Relaxed structures: C2/c Bi2Se3O10(11-1) on Fm-3m CaSe(100)

2 cells of Bi2Se3O10(11-1) on 9 of CaSe(100), with [112] along [01-3]; the film is strained by +2.1% and −3.2% in the plane and +0.5% along its normal. The learned potential PET-MAD placed the film on the substrate, for up to three pairs of terminations. DFT then relaxed up to 6 Å on each side of the interface, with the rest of the substrate held and the rest of the film rigid, and the same atoms of each slab alone.

The interface (32 Bi, 63 Ca, 160 O and 111 Se atoms), relaxed in r2SCAN+rVV10:
366
Lattice="4.1864 8.3727 0 -16.7454 4.1864 0 0 0 56" pbc="T T F"
Se -6.279 2.092 6.959
Se -2.093 2.092 6.959
Se -14.652 6.279 6.959
Se -10.466 6.279 6.959
Se -6.279 6.279 6.959
Se -2.093 6.279 6.959
Se 2.094 6.279 6.959
Se -10.466 10.465 6.959
Se -6.279 10.465 6.959
Ca 0.001 -0.001 7.071
Ca -12.559 4.185 7.071
Ca -8.372 4.185 7.071
Ca -4.186 4.185 7.071
Ca 0.001 4.185 7.071
Ca -12.559 8.372 7.071
Ca -8.372 8.372 7.071
Ca -4.186 8.372 7.071
Ca 0.001 8.372 7.071
Ca -6.279 2.093 9.925
Ca -2.093 2.093 9.925
Ca -14.652 6.279 9.925
Ca -10.466 6.279 9.925
Ca -6.279 6.279 9.925
Ca -2.093 6.279 9.925
Ca 2.094 6.279 9.925
Ca -10.466 10.466 9.925
Ca -6.279 10.466 9.925
Se -0.002 -0.001 9.966
Se -12.561 4.186 9.966
Se -8.374 4.186 9.966
Se -4.188 4.186 9.966
Se -0.002 4.186 9.966
Se -12.561 8.372 9.966
Se -8.374 8.372 9.966
Se -4.188 8.372 9.966
Se -0.002 8.372 9.966
Ca 0 0 12.904
Se -6.279 2.093 12.904
Se -2.093 2.093 12.904
Ca -12.559 4.186 12.904
Ca -8.373 4.186 12.904
Ca -4.186 4.186 12.904
Ca 0 4.186 12.904
Se -14.652 6.279 12.904
Se -10.466 6.28 12.904
Se -6.28 6.28 12.904
Se -2.093 6.28 12.904
Se 2.093 6.279 12.904
Ca -12.559 8.373 12.904
Ca -8.373 8.373 12.904
Ca -4.186 8.373 12.904
Ca 0 8.373 12.904
Se -10.466 10.466 12.904
Se -6.279 10.466 12.904
Se 0 0 15.864
Ca -6.279 2.093 15.864
Ca -2.093 2.093 15.864
Se -12.559 4.186 15.864
Se -8.373 4.186 15.864
Se -4.186 4.186 15.864
Se 0 4.186 15.864
Ca -14.652 6.279 15.864
Ca -10.466 6.28 15.864
Ca -6.28 6.28 15.864
Ca -2.093 6.28 15.864
Ca 2.093 6.279 15.864
Se -12.559 8.373 15.864
Se -8.373 8.373 15.864
Se -4.186 8.373 15.864
Se 0 8.373 15.864
Ca -10.466 10.466 15.864
Ca -6.279 10.466 15.864
Ca 0 0 18.824
Se -6.279 2.093 18.824
Se -2.093 2.093 18.824
Ca -12.559 4.186 18.824
Ca -8.373 4.186 18.824
Ca -4.186 4.186 18.824
Ca 0 4.186 18.824
Se -14.652 6.279 18.824
Se -10.466 6.28 18.824
Se -6.28 6.28 18.824
Se -2.093 6.28 18.824
Se 2.093 6.279 18.824
Ca -12.559 8.373 18.824
Ca -8.373 8.373 18.824
Ca -4.186 8.373 18.824
Ca 0 8.373 18.824
Se -10.466 10.466 18.824
Se -6.279 10.466 18.824
Ca -2.055 2.09 21.743
Se -8.339 4.216 21.701
Se -4.172 4.208 21.713
Ca 2.116 6.231 21.73
Ca -6.253 6.308 21.735
Se 0.035 8.393 21.74
Ca -6.264 2.087 21.768
Se -12.576 4.158 21.828
Se -0.022 4.174 21.8
Ca -14.644 6.284 21.819
Ca -10.5 6.294 21.825
Ca -2.07 6.308 21.783
Se -12.539 8.37 21.843
Se -8.373 8.361 21.844
Se -4.19 8.376 21.84
Se 4.179 8.358 21.797
Ca -10.494 10.459 21.754
Ca -6.293 10.456 21.808
Ca -8.389 4.07 24.518
Ca -4.006 4.181 24.549
Se 2.035 6.227 24.568
Ca -0.041 8.344 24.61
Se -6.129 2.179 24.694
Se -14.748 6.205 24.705
Se -2.062 6.334 24.703
Se -6.281 10.458 24.726
Se -2.086 2.04 24.814
Ca -0.049 4.183 24.839
Se -10.409 6.28 24.77
Ca 4.096 8.381 24.8
Ca -12.459 4.227 24.866
Ca -8.387 8.413 24.851
Se -10.556 10.524 24.885
Se -6.146 6.297 25.02
Ca -4.037 8.535 24.957
Ca -12.729 8.166 25.205
O -7.941 3.927 26.736
O -3.695 3.962 26.832
O -8.838 8.766 27.027
O 3.736 7.71 27.19
O -3.729 8.745 27.308
O -12.927 9.405 27.267
O -1.058 4.085 27.39
O -12.463 4.259 27.385
Bi -5.931 4.986 27.42
Se 2.588 6.435 27.44
Se -2.443 3.083 27.506
Se -9.048 4.872 27.649
O -13.383 6.887 27.601
Bi -10.975 10.787 27.571
O -15.021 4.706 27.871
Se -13.503 5.364 28.139
O -7.808 5.843 28.327
O -6.784 9.847 28.298
O -2.718 6.552 28.451
O -5.362 6.955 28.526
Se -8.041 8.704 28.488
Se -3.891 7.725 28.558
O 0.067 8.101 28.551
O -9.242 3.751 28.95
O -10.563 6.426 28.913
O 2.405 6.363 29.146
O -2.793 3.789 29.262
O -9.184 9.796 29.343
Bi -1.202 5.316 29.476
Bi -11.345 3.233 29.58
O -13.198 5.274 29.747
O -3.767 8.474 30.016
O -5.637 4.356 30.094
Se 0.054 8.584 30.096
O -11.729 10.504 30.238
O -5.112 1.556 30.307
Bi -7.42 2.521 30.343
Bi -13.573 8.773 30.359
Se -10.424 6.556 30.521
O -2.712 0.864 30.691
O 0.943 4.467 30.9
Se -6.506 5.51 31.025
O -8.984 7.179 31.042
O -5.386 10.764 30.999
Se -12.707 11.709 31.008
O -1.076 3.032 31.05
O -0.42 7.329 31.069
O -11.464 7.708 31.102
O -7.372 9.253 31.136
O -10.677 5.091 31.245
Bi -3.306 3.078 31.307
O -2.429 5.359 31.516
Bi -9.638 9.487 31.538
O -12.846 3.223 31.622
O -7.679 4.383 31.621
O 2.953 6.369 31.702
Se 0.349 3.226 31.964
Se -5.952 9.455 32.017
O -5.438 5.707 32.343
O -11.729 12.091 32.343
O -3.152 9.985 32.405
O -13.745 7.9 32.5
Se -13.356 4.304 32.826
Se -2.89 6.398 32.826
O -0.105 4.207 33.285
O -6.385 10.486 33.285
O -5.434 3.158 33.399
Bi -9.758 4.235 33.377
Bi 0.707 6.328 33.377
O -11.713 9.437 33.399
O -2.35 2.421 33.559
O -8.629 8.7 33.559
O -11.935 4.664 33.682
O -1.469 6.757 33.682
Se -6.553 1.962 33.877
O -3.411 5.144 33.948
O -7.725 6.116 33.894
Se -12.833 8.242 33.877
O 2.741 8.21 33.894
O -9.69 11.424 33.948
O -10.257 6.575 34.098
O 0.209 8.668 34.098
O -15.591 5.577 34.318
O -5.125 7.67 34.318
Se -2.513 0.997 34.389
Se -8.792 7.277 34.389
Bi -5.578 5.138 34.507
Bi -11.857 11.417 34.507
O -7.728 3.04 34.649
O -14.007 9.32 34.649
O -10.146 3.995 35.623
O 0.32 6.088 35.623
Bi -1.829 3.984 35.768
Bi -8.108 10.263 35.768
Se -15.365 6.037 35.887
Se -4.899 8.13 35.887
O -2.281 1.462 35.956
O -8.56 7.742 35.956
O -13.9 6.735 36.186
O -3.434 8.828 36.186
O -3.999 3.982 36.323
O -10.278 10.261 36.323
O 0.318 3.014 36.384
Se -11.322 5.069 36.397
Se -0.857 7.162 36.397
O -5.962 9.294 36.384
O -5.945 2.375 36.587
O -12.224 8.654 36.587
O -15.536 4.614 36.715
O -5.07 6.707 36.715
Bi -8.118 2.799 36.898
O -12.439 3.87 36.873
Bi 2.348 4.892 36.898
O -1.973 5.963 36.873
O -7.308 4.923 36.988
O 3.158 7.016 36.988
Se -4.524 2.733 37.447
Se -10.803 9.012 37.447
O -10.431 5.36 37.809
O 0.035 7.453 37.809
O -1.914 3.285 37.92
O -8.194 9.565 37.92
Se -7.826 5.92 38.281
Se 2.64 8.014 38.281
O -5.041 3.73 38.741
O -11.321 10.009 38.741
Bi -14.695 3.758 38.833
Bi -4.229 5.851 38.833
O -10.37 2.681 38.854
O 0.096 4.774 38.854
O -7.286 1.943 39.015
O -13.566 8.223 39.015
O -6.405 6.28 39.137
O 4.06 8.373 39.137
Se -1.024 3.579 39.332
O -12.661 5.639 39.349
O -2.195 7.732 39.349
Se -7.303 9.858 39.332
O -8.347 4.667 39.403
O 2.119 6.76 39.403
O -15.193 6.098 39.553
O -4.727 8.191 39.553
Se -13.728 6.8 39.844
O -10.061 7.193 39.773
Se -3.263 8.893 39.844
O 0.405 9.286 39.773
Bi -10.514 4.66 39.962
Bi -0.048 6.754 39.962
O -2.198 4.657 40.104
O -8.478 10.936 40.104
O -4.616 5.611 41.079
O -10.896 11.891 41.079
Bi -6.765 3.507 41.223
Bi -13.045 9.786 41.223
Se -3.556 1.373 41.342
Se -9.836 7.653 41.342
O -13.497 7.265 41.411
O -3.031 9.358 41.411
O -2.091 2.072 41.641
O -8.37 8.351 41.641
O -4.619 2.537 41.839
O -8.935 3.505 41.779
O 1.531 5.598 41.779
O -10.898 8.817 41.839
Se -16.259 4.592 41.852
Se -5.793 6.685 41.852
O -0.415 3.991 42.043
O -6.695 10.27 42.043
O -10.007 6.23 42.17
O 0.459 8.323 42.17
O -6.91 5.486 42.328
O 3.556 7.58 42.328
O -12.244 4.446 42.443
Bi -2.589 4.415 42.353
O -1.778 6.539 42.443
Bi -8.868 10.695 42.353
Se 1.006 4.349 42.902
Se -5.274 10.629 42.902
O -15.388 4.925 43.253
O -4.922 7.018 43.253
O -6.879 2.931 43.377
O -13.159 9.211 43.377
Se -12.587 5.472 43.746
Se -2.121 7.565 43.746
O -9.939 3.277 44.177
O 0.527 5.37 44.177
O -4.73 4.283 44.261
Bi -8.997 5.43 44.302
Bi 1.469 7.523 44.302
O -11.009 10.562 44.261
O -1.671 3.547 44.457
O -7.951 9.826 44.457
Se -5.84 3.101 44.721
Se -12.119 9.381 44.721
O -3.412 1.453 44.823
O -13.323 4.273 44.788
O -11.211 5.477 44.758
O -2.857 6.366 44.788
O -0.745 7.57 44.758
O -9.692 7.733 44.823
O -0.91 0.981 44.948
O -7.189 7.261 44.948
Se -2.009 2.17 45.338
Se -8.289 8.45 45.338
Bi -15.471 4.318 45.417
Bi -5.005 6.411 45.417
O -14.895 6.647 45.39
O -4.429 8.74 45.39
O -6.954 4.17 45.589
O -13.233 10.449 45.589
Bi -11.681 3.246 46.255
Bi -1.215 5.34 46.255
O -9.042 5.238 46.531
O 1.424 7.331 46.531
O -1.921 2.658 46.882
O -8.201 8.937 46.882
O 0.867 4.406 47.032
O -3.439 5.181 46.999
Se -15.005 7.156 46.973
Se -4.539 9.249 46.973
O -5.412 10.686 47.032
O -9.719 11.46 46.999
O -5.036 3.009 47.227
O -11.315 9.288 47.227
O -13.511 7.684 47.433
O -3.046 9.777 47.433
Bi -7.291 3.802 47.73
Bi -13.571 10.082 47.73
O -11.334 4.76 47.815
O -15.603 5.902 47.778
O -0.868 6.853 47.815
O -5.137 7.995 47.778
Se -10.002 5.818 47.901
Se 0.464 7.911 47.901
Se -4.167 4.1 48.158
Se -10.447 10.38 48.158
O -5.555 5.018 48.643
O -11.835 11.297 48.643
O -8.992 5.164 49.025
O 1.474 7.257 49.025

The strained slab of C2/c Bi2Se3O10(11-1) alone (32 Bi, 160 O and 48 Se atoms), relaxed in r2SCAN+rVV10:
240
Lattice="4.1864 8.3727 0 -16.7454 4.1864 0 0 0 35.84" pbc="T T F"
O -9.491 9.61 6.761
O -3.608 3.501 7.184
Se 2.601 5.968 7.342
O -6.744 3.432 7.44
Se -8.217 4.312 7.444
O -1.032 4.397 7.458
O 3.259 7.506 7.569
Se -2.126 3.133 7.849
O -12.705 9.321 7.835
Bi -5.255 5.108 7.854
O -7.187 10.3 7.941
O -7.511 5.744 8.026
Se -8.46 9.139 7.953
Bi -11.234 11.067 8.031
O -14.156 7.011 8.137
O -3.429 9.184 8.105
O -13.196 4.412 8.477
O -2.862 6.487 8.542
O -8.96 3.614 8.834
O 1.637 5.717 8.752
O -5.315 7.326 8.795
O -0.348 8.037 8.799
O -15.714 4.919 8.911
O -10.636 5.978 8.875
Se -14.217 5.631 8.993
Se -3.748 7.843 8.96
Bi -0.763 5.608 9.344
O -9.442 9.857 9.282
Bi -11.179 3.44 9.508
O -2.403 3.814 9.45
O -5.402 4.54 9.953
O -11.761 10.691 10.157
Bi -7.314 2.314 10.341
Bi -13.669 8.58 10.302
Se 0.063 8.626 10.273
O -2.627 0.919 10.407
Se -10.365 6.525 10.388
O -13.867 6.078 10.549
O -3.468 8.256 10.544
O -5.07 1.542 10.721
O -8.905 7.211 10.735
O -11.38 7.772 10.792
O 0.88 4.339 10.902
Se -6.417 5.573 11.013
O -5.305 10.693 10.971
O -7.375 9.357 11.062
Se -12.779 11.806 11.076
O -10.615 5.195 11.349
O -0.142 7.344 11.297
O -0.924 2.572 11.377
Bi -3.024 3.166 11.465
O -7.498 4.367 11.493
Bi -9.562 9.49 11.479
O -12.818 3.28 11.579
O -2.277 5.349 11.606
O 2.873 6.427 11.581
Se -5.965 9.457 12.012
Se 0.489 3.12 12.106
O -5.353 5.684 12.327
O -11.701 11.998 12.38
O -13.652 7.91 12.531
O -3.179 10.01 12.514
Se -13.293 4.288 12.871
Se -2.827 6.381 12.871
O -0.042 4.19 13.331
O -6.321 10.47 13.331
O -5.371 3.142 13.444
Bi -9.695 4.218 13.423
Bi 0.771 6.312 13.423
O -11.65 9.421 13.444
O -2.287 2.404 13.605
O -8.566 8.684 13.605
O -11.872 4.648 13.727
O -1.406 6.741 13.727
Se -6.49 1.946 13.922
O -7.661 6.1 13.939
Se -12.77 8.226 13.922
O 2.804 8.193 13.939
O -3.348 5.128 13.993
O -9.627 11.407 13.993
O -10.194 6.559 14.143
O 0.272 8.652 14.143
Se -2.449 0.981 14.434
O -15.528 5.56 14.363
Se -8.729 7.26 14.434
O -5.062 7.654 14.363
Bi -5.515 5.121 14.552
Bi -11.794 11.401 14.552
O -7.664 3.024 14.695
O -13.944 9.304 14.695
O -10.083 3.979 15.669
O 0.383 6.072 15.669
Bi -1.766 3.968 15.813
Bi -8.045 10.247 15.813
Se -15.302 6.02 15.932
Se -4.836 8.114 15.932
O -2.218 1.446 16.001
O -8.497 7.726 16.001
O -13.837 6.719 16.231
O -3.371 8.812 16.231
O 0.381 2.998 16.429
O -3.936 3.965 16.369
Se -11.259 5.053 16.443
Se -0.794 7.146 16.443
O -5.899 9.277 16.429
O -10.215 10.245 16.369
O -5.882 2.358 16.633
O -12.161 8.638 16.633
O -15.473 4.598 16.761
O -5.007 6.691 16.761
Bi -8.055 2.783 16.943
O -12.376 3.854 16.918
Bi 2.411 4.876 16.943
O -1.91 5.947 16.918
O -7.244 4.906 17.033
O 3.221 6.999 17.033
Se -4.461 2.717 17.492
Se -10.74 8.996 17.492
O -10.368 5.344 17.854
O 0.098 7.437 17.854
O -1.851 3.269 17.966
O -8.13 9.549 17.966
Se -7.763 5.904 18.327
Se 2.703 7.997 18.327
O -4.978 3.713 18.786
O -11.258 9.993 18.786
O -10.307 2.665 18.899
Bi -14.632 3.741 18.878
O 0.159 4.758 18.899
Bi -4.166 5.835 18.878
O -7.223 1.927 19.06
O -13.503 8.207 19.06
O -6.342 6.264 19.182
O 4.123 8.357 19.182
Se -0.961 3.562 19.378
O -8.284 4.651 19.448
O -12.598 5.623 19.395
O 2.182 6.744 19.448
O -2.132 7.716 19.395
Se -7.24 9.842 19.378
O -15.13 6.081 19.598
O -4.664 8.175 19.598
O -9.998 7.176 19.819
O 0.468 9.27 19.819
Se -13.665 6.783 19.889
Se -3.199 8.876 19.889
Bi -10.451 4.644 20.007
Bi 0.015 6.737 20.007
O -2.135 4.64 20.15
O -8.414 10.92 20.15
O -4.553 5.595 21.124
O -10.833 11.874 21.124
Bi -6.702 3.49 21.268
Bi -12.982 9.77 21.268
Se -3.493 1.357 21.388
Se -9.773 7.636 21.388
O -13.434 7.249 21.456
O -2.968 9.342 21.456
O -2.028 2.056 21.687
O -8.307 8.335 21.687
O -8.872 3.488 21.824
O 1.594 5.581 21.824
O -4.556 2.521 21.884
Se -16.196 4.576 21.898
Se -5.73 6.669 21.898
O -10.835 8.8 21.884
O -0.352 3.975 22.088
O -6.632 10.254 22.088
O -9.944 6.214 22.216
O 0.522 8.307 22.216
Bi -2.526 4.399 22.399
O -6.847 5.47 22.374
O 3.619 7.563 22.374
Bi -8.805 10.679 22.399
O -12.181 4.429 22.488
O -1.715 6.522 22.488
Se 1.069 4.333 22.947
Se -5.211 10.612 22.947
O -15.325 4.908 23.299
O -4.859 7.002 23.299
O -6.816 2.915 23.423
O -13.096 9.194 23.423
Se -12.524 5.455 23.791
Se -2.058 7.549 23.791
O -9.876 3.261 24.222
O 0.59 5.354 24.222
O -4.666 4.266 24.307
Bi -8.934 5.414 24.348
Bi 1.532 7.507 24.348
O -10.946 10.546 24.307
O -1.608 3.531 24.502
O -7.888 9.81 24.502
Se -5.777 3.085 24.766
O -13.26 4.257 24.834
O -11.148 5.46 24.803
O -2.794 6.35 24.834
O -0.682 7.553 24.803
Se -12.056 9.364 24.766
O -3.349 1.437 24.869
O -9.629 7.717 24.869
O -0.846 0.965 24.994
O -7.126 7.244 24.994
Se -1.946 2.154 25.383
O -14.832 6.631 25.435
Se -8.226 8.434 25.383
O -4.366 8.724 25.435
Bi -15.407 4.302 25.462
Bi -4.942 6.395 25.462
O -6.891 4.154 25.634
O -13.17 10.433 25.634
Bi -11.618 3.23 26.301
Bi -1.152 5.323 26.301
O -8.979 5.222 26.576
O 1.487 7.315 26.576
O -1.858 2.642 26.927
O -8.138 8.921 26.927
O -3.376 5.165 27.045
Se -14.941 7.14 27.018
Se -4.476 9.233 27.018
O -9.656 11.444 27.045
O 0.93 4.39 27.078
O -5.349 10.67 27.078
O -4.973 2.992 27.273
O -11.252 9.272 27.273
O -13.448 7.668 27.478
O -2.983 9.761 27.478
Bi -7.228 3.786 27.775
O -15.54 5.885 27.824
O -5.074 7.978 27.824
Bi -13.507 10.066 27.775
O -11.271 4.744 27.861
Se -9.939 5.802 27.947
O -0.805 6.837 27.861
Se 0.527 7.895 27.947
Se -4.104 4.084 28.203
Se -10.384 10.363 28.203
O -5.492 5.002 28.688
O -11.771 11.281 28.688
O -8.929 5.147 29.07
O 1.537 7.241 29.07

The interface (32 Bi, 63 Ca, 160 O and 111 Se atoms), relaxed in r2SCAN+rVV10:
366
Lattice="4.1864 8.3727 0 -16.7454 4.1864 0 0 0 56" pbc="T T F"
Se -6.279 2.092 6.71
Se -2.093 2.092 6.71
Se -14.652 6.279 6.71
Se -10.466 6.279 6.71
Se -6.279 6.279 6.71
Se -2.093 6.279 6.71
Se 2.094 6.279 6.71
Se -10.466 10.465 6.71
Se -6.279 10.465 6.71
Ca 0.001 -0.001 6.822
Ca -12.559 4.185 6.822
Ca -8.372 4.185 6.822
Ca -4.186 4.185 6.822
Ca 0.001 4.185 6.822
Ca -12.559 8.372 6.822
Ca -8.372 8.372 6.822
Ca -4.186 8.372 6.822
Ca 0.001 8.372 6.822
Se -0.002 -0.001 9.716
Ca -6.279 2.093 9.675
Ca -2.093 2.093 9.675
Se -12.561 4.186 9.716
Se -8.374 4.186 9.716
Se -4.188 4.186 9.716
Se -0.002 4.186 9.716
Ca -14.652 6.279 9.675
Ca -10.466 6.279 9.675
Ca -6.279 6.279 9.675
Ca -2.093 6.279 9.675
Ca 2.094 6.279 9.675
Se -12.561 8.372 9.716
Se -8.374 8.372 9.716
Se -4.188 8.372 9.716
Se -0.002 8.372 9.716
Ca -10.466 10.466 9.675
Ca -6.279 10.466 9.675
Ca 0 0 12.654
Se -6.279 2.093 12.654
Se -2.093 2.093 12.654
Ca -12.559 4.186 12.654
Ca -8.373 4.186 12.654
Ca -4.186 4.186 12.654
Ca 0 4.186 12.654
Se -14.652 6.279 12.654
Se -10.466 6.28 12.654
Se -6.28 6.28 12.654
Se -2.093 6.28 12.654
Se 2.093 6.279 12.654
Ca -12.559 8.373 12.654
Ca -8.373 8.373 12.654
Ca -4.186 8.373 12.654
Ca 0 8.373 12.654
Se -10.466 10.466 12.654
Se -6.279 10.466 12.654
Se 0 0 15.614
Ca -6.279 2.093 15.614
Ca -2.093 2.093 15.614
Se -12.559 4.186 15.614
Se -8.373 4.186 15.614
Se -4.186 4.186 15.614
Se 0 4.186 15.614
Ca -14.652 6.279 15.614
Ca -10.466 6.28 15.614
Ca -6.28 6.28 15.614
Ca -2.093 6.28 15.614
Ca 2.093 6.279 15.614
Se -12.559 8.373 15.614
Se -8.373 8.373 15.614
Se -4.186 8.373 15.614
Se 0 8.373 15.614
Ca -10.466 10.466 15.614
Ca -6.279 10.466 15.614
Ca 0 0 18.574
Se -6.279 2.093 18.574
Se -2.093 2.093 18.574
Ca -12.559 4.186 18.574
Ca -8.373 4.186 18.574
Ca -4.186 4.186 18.574
Ca 0 4.186 18.574
Se -14.652 6.279 18.574
Se -10.466 6.28 18.574
Se -6.28 6.28 18.574
Se -2.093 6.28 18.574
Se 2.093 6.279 18.574
Ca -12.559 8.373 18.574
Ca -8.373 8.373 18.574
Ca -4.186 8.373 18.574
Ca 0 8.373 18.574
Se -10.466 10.466 18.574
Se -6.279 10.466 18.574
Ca -2.132 2.045 21.549
Ca -6.289 2.071 21.478
Se -16.73 4.182 21.55
Se -8.36 4.218 21.461
Se -4.191 4.159 21.479
Ca -14.612 6.236 21.465
Ca -2.126 6.243 21.52
Ca -6.269 6.311 21.529
Se -0.01 8.32 21.477
Se -8.359 8.399 21.501
Se -4.189 8.371 21.513
Se 0.022 4.101 21.566
Se -12.536 4.258 21.614
Ca -10.439 6.297 21.551
Ca 2.078 6.258 21.561
Se -12.57 8.358 21.626
Ca -10.393 10.501 21.59
Ca -6.282 10.516 21.57
Se -6.277 2.016 24.338
Ca -8.234 4.115 24.319
Ca -4.248 4.15 24.401
Ca -0.103 4.163 24.441
Ca -0.215 8.284 24.36
Ca -8.196 8.551 24.448
Se -2.14 6.16 24.451
Se 1.946 6.269 24.533
Se -6.27 6.374 24.462
Ca -4.148 8.367 24.469
Se -10.323 10.529 24.509
Se -6.162 10.563 24.527
Ca -12.581 12.418 24.456
Se -2.188 1.958 24.558
Se -10.302 6.397 24.634
Ca -12.464 8.493 24.585
Ca -12.351 4.219 25.224
Se -14.765 6.224 25.151
O -7.686 4.132 26.561
O -4.821 4.211 26.588
O -12.434 11.834 26.72
O -7.895 8.486 26.819
O -12.66 9.011 26.75
O -0.842 8.178 27.206
O -10.842 5 27.315
Bi -8.989 6.185 27.279
Se -6.234 4.135 27.379
Bi 1.469 8.466 27.413
O -0.843 1.72 27.547
O -13.223 4.388 27.527
O -3.365 7.273 27.606
Se -12.669 10.413 27.572
Se -1.853 3.099 27.822
Bi -15.279 5.454 27.787
Se -8.786 9.405 27.936
O -3.225 2.165 28.24
O -6.283 2.782 28.287
O 1.69 3.4 28.293
O -6.379 5.499 28.31
O 2.608 6.484 28.292
Se -1.793 7.277 28.327
O -4.503 9.715 28.401
O -9.732 8.07 28.519
Se -11.929 4.707 28.636
Bi -5.277 7.589 28.694
O -11.474 10.304 28.684
O -12.308 6.232 29.245
O -7.592 9.591 29.164
O -1.261 3.692 29.284
O 0.808 8.019 29.433
O -9.171 5.4 29.467
O -2.085 8.349 29.635
Se 1.438 4.239 29.745
Se -4.847 10.576 29.791
Bi -5.415 1.948 30.219
Bi -11.56 8.306 30.227
O -1.182 0.885 30.325
O -14.623 4.3 30.386
O -4.23 6.479 30.416
O -7.337 7.142 30.407
O -13.784 8.52 30.447
O -7.599 2.296 30.686
O -5.446 9.161 30.724
O 0.897 2.971 30.844
O -3.483 3.885 30.799
Se 1.85 8.118 30.801
Se -8.442 5.911 30.892
O -9.851 10.033 30.893
O -5.993 4.45 31.057
O -11.287 3.359 31.236
O -0.82 5.484 31.232
O -12.322 10.753 31.2
Se -4.503 5.064 31.3
Se -10.812 11.362 31.302
Bi -1.237 2.914 31.389
Bi -7.627 9.173 31.387
O -9.681 7.046 31.51
O 0.757 9.218 31.616
O -5.811 1.788 32.526
O -12.09 8.067 32.526
Bi -14.239 5.963 32.671
Bi -3.773 8.056 32.671
Se -11.03 3.829 32.79
Se -0.564 5.923 32.79
O -4.225 5.535 32.858
O -10.505 11.814 32.858
O -9.565 4.528 33.089
O 0.901 6.621 33.089
O 0.336 1.774 33.226
O -5.943 8.054 33.226
Se -6.987 2.862 33.3
O -12.093 4.993 33.287
O -1.627 7.086 33.287
Se -13.267 9.141 33.3
O -7.889 6.447 33.49
O 2.576 8.54 33.49
O -0.735 4.5 33.618
O -7.015 10.779 33.618
Bi -10.063 6.872 33.801
O -14.384 7.943 33.776
Bi 0.403 8.965 33.801
O -3.918 10.036 33.776
O -2.972 2.715 33.891
O -9.252 8.995 33.891
Se -0.189 0.526 34.349
Se -6.468 6.805 34.349
O -6.096 3.153 34.712
O -12.376 9.432 34.712
O -14.325 5.264 34.823
O -3.859 7.358 34.823
Se -3.491 3.713 35.184
Se -9.771 9.993 35.184
O -0.706 1.522 35.644
O -6.986 7.802 35.644
Bi 0.106 3.644 35.735
Bi -6.174 9.923 35.735
O -12.315 6.753 35.757
O -1.849 8.846 35.757
O -9.231 6.016 35.918
O 1.235 8.109 35.918
O -2.071 4.073 36.04
O -8.35 10.352 36.04
Se -13.434 5.558 36.235
Se -2.968 7.651 36.235
O -4.012 2.46 36.306
O -8.326 3.432 36.252
O 2.14 5.525 36.252
O -10.292 8.739 36.306
O -10.858 3.89 36.456
O -0.392 5.984 36.456
Se -9.393 4.592 36.747
O -5.726 4.986 36.676
Se 1.072 6.685 36.747
O -12.006 11.265 36.676
Bi -6.179 2.453 36.865
Bi -12.459 8.733 36.865
O -14.608 6.636 37.007
O -4.142 8.729 37.007
O -0.281 3.404 37.981
O -6.561 9.683 37.981
Bi -2.43 1.299 38.126
Bi -8.71 7.579 38.126
Se -5.5 5.445 38.245
Se -11.78 11.725 38.245
O -9.162 5.058 38.314
O 1.304 7.151 38.314
O -14.501 4.051 38.544
O -4.035 6.144 38.544
O -0.284 0.33 38.742
O -4.6 1.297 38.682
O -6.563 6.609 38.742
O -10.88 7.577 38.682
Se -1.458 4.478 38.755
Se -7.738 10.757 38.755
O -12.826 5.97 38.946
O -2.36 8.063 38.946
O -5.672 4.023 39.073
O -11.951 10.302 39.073
O -2.575 3.279 39.231
O -8.854 9.559 39.231
O -7.909 2.238 39.346
Bi -14.999 6.394 39.256
O -14.188 8.518 39.346
Bi -4.533 8.488 39.256
Se -11.405 6.328 39.805
Se -0.939 8.421 39.805
O -0.566 4.769 40.167
O -6.846 11.048 40.167
O -8.795 6.881 40.278
O 1.671 8.974 40.278
Se -8.428 3.236 40.639
Se 2.038 5.329 40.639
O -11.922 7.325 41.099
O -1.456 9.418 41.099
O -0.506 2.09 41.212
Bi -4.83 3.167 41.191
O -6.785 8.369 41.212
Bi -11.11 9.446 41.191
O -14.167 5.538 41.373
O -3.701 7.632 41.373
O -7.007 3.596 41.495
O -13.286 9.875 41.495
Se -1.625 0.894 41.69
O -2.796 5.048 41.707
Se -7.905 7.174 41.69
O -9.076 11.328 41.707
O 1.518 4.076 41.761
O -4.762 10.355 41.761
O -5.329 5.506 41.911
O -11.608 11.786 41.911
O -10.663 4.508 42.131
O -0.197 6.602 42.131
Se -14.33 4.115 42.202
Se -3.864 6.208 42.202
Bi -0.649 4.069 42.32
Bi -6.929 10.349 42.32
O -2.799 1.972 42.462
O -9.079 8.252 42.462
O -5.264 2.916 43.412
O -11.543 9.196 43.412
Bi -13.602 7.132 43.522
Bi -3.137 9.225 43.522
Se -10.42 4.998 43.681
Se 0.046 7.091 43.681
O -14.075 4.579 43.756
O -3.609 6.672 43.756
O 0.988 2.85 44.001
O -8.921 5.55 44.019
O 1.545 7.643 44.019
O -5.292 9.13 44.001
Se -6.391 4.032 44.149
Se -12.67 10.311 44.149
O -11.443 6.184 44.159
O -0.977 8.277 44.159
O -1.028 1.425 44.454
O -10.733 3.582 44.539
O -0.267 5.675 44.539
O -7.308 7.704 44.454
O -7.543 2.873 44.635
O -13.823 9.153 44.635
Bi -3.155 1.779 44.876
Bi -9.434 8.059 44.876
O -2.45 3.844 45.122
O -8.73 10.123 45.122
Se 0.442 1.748 45.249
Se -5.838 8.027 45.249
O -5.427 4.278 45.548
O -11.707 10.557 45.548
O -13.672 6.54 45.727
O -3.206 8.633 45.727
Se -2.771 5.04 46.317
Se -9.051 11.32 46.317
Bi -9.749 2.949 46.484
O 0.087 2.863 46.45
Bi 0.717 5.042 46.484
O -6.193 9.143 46.45
O -5.331 1.738 46.715
O -11.611 8.018 46.715
O -7.59 5.018 46.81
O 2.876 7.111 46.81
O -2.397 1.183 46.995
O -8.676 7.462 46.995
O -11.777 3.035 47.196
O -1.312 5.128 47.196
O -10.146 5.201 47.246
Se -12.937 6.998 47.176
O 0.32 7.294 47.246
Se -2.471 9.091 47.176
O -3.644 4.208 47.517
O -9.924 10.487 47.517
Bi -5.817 3.745 47.591
Bi -12.096 10.025 47.591
O -7.625 2.015 47.742
Se -8.714 5.95 47.663
Se 1.752 8.043 47.663
O -13.905 8.294 47.742
O -8.387 5.942 49.233
O 2.079 8.035 49.233
